Relaxed crystal structures

InAlTe2 (I-42d), relaxed in HSE06+D3:
{"group": "I-42d", "cell": {"a": 7.867, "c": 8.372}, "sites": [["In", "4a", 0, 0, 0], ["Al", "4b", 0, 0, 0.5], ["Te", "8d", 0.3307, 0.25, 0.125]]}
